Relaxed structures from a DFT study of cyclo[C(CH3)N(CH3)SiN(CH3)] adsorbed on Co(0001)

They can include metastable forms and reference structures, such as a clean host or a free molecule. Learned potentials proposed many of the starting structures, and made any amorphous part.

A slab (C4Co64H9N2Si, net moment 102.6 μB), relaxed in rev-vdW-DF2 with the first 32 atoms held:
80
Lattice="9.913 0 0 -4.9565 8.5849 0 0 0 22.5" pbc="T T F"
Co 0 1.431 6
Co 2.478 1.431 6
Co 4.957 1.431 6
Co 7.435 1.431 6
Co -1.239 3.577 6
Co 1.239 3.577 6
Co 3.717 3.577 6
Co 6.196 3.577 6
Co -2.478 5.723 6
Co 0 5.723 6
Co 2.478 5.723 6
Co 4.957 5.723 6
Co -3.717 7.87 6
Co -1.239 7.87 6
Co 1.239 7.87 6
Co 3.717 7.87 6
Co 1.239 0.715 8.001
Co 3.717 0.715 8.001
Co 6.196 0.715 8.001
Co 8.674 0.715 8.001
Co 0 2.862 8.001
Co 2.478 2.862 8.001
Co 4.957 2.862 8.001
Co 7.435 2.862 8.001
Co -1.239 5.008 8.001
Co 1.239 5.008 8.001
Co 3.717 5.008 8.001
Co 6.196 5.008 8.001
Co -2.478 7.154 8.001
Co 0 7.154 8.001
Co 2.478 7.154 8.001
Co 4.957 7.154 8.001
Co -0.001 1.424 10.026
Co 2.48 1.427 10.018
Co 4.967 1.429 10.028
Co 7.442 1.429 10.036
Co -1.238 3.587 10.04
Co 1.244 3.571 10.017
Co 3.726 3.576 10.032
Co 6.204 3.577 10.032
Co 2.489 5.725 10.029
Co 4.965 5.723 10.033
Co -3.702 7.856 10.042
Co 1.234 7.86 10.041
Co 3.724 7.869 10.039
Co -2.472 5.721 10.083
Co -0.005 5.732 10.054
Co -1.229 7.849 10.055
Co 1.226 0.734 11.947
Co 3.733 0.746 11.938
Co 0.014 2.836 11.945
Co 1.278 5 11.939
Co 6.197 0.709 11.973
Co 8.671 0.71 11.982
Co 7.431 2.849 11.974
Co 2.488 2.862 11.961
Co 4.957 2.856 11.973
Co -1.18 4.972 12.04
Co 3.716 5.004 11.975
Co 6.147 4.976 12.025
Co -2.475 7.218 12.043
Co 2.479 7.153 11.975
Co 4.946 7.153 11.976
Co 0.007 7.152 12.122
N -0.942 5.314 14.003
Si -2.794 5.545 13.958
C -0.66 6.759 14.018
N -2.048 7.255 14.006
H 3.078 0.727 14.512
H 0.908 4.402 14.517
H 1.458 0.01 14.688
H -0.541 3.383 14.692
C -0.151 4.402 14.83
C -2.424 8.405 14.828
H 1.24 6.82 15.025
H 0.366 8.359 15.027
C 0.243 7.271 15.115
H -0.215 4.674 15.897
H -2.225 8.214 15.896
H -0.166 7.038 16.118
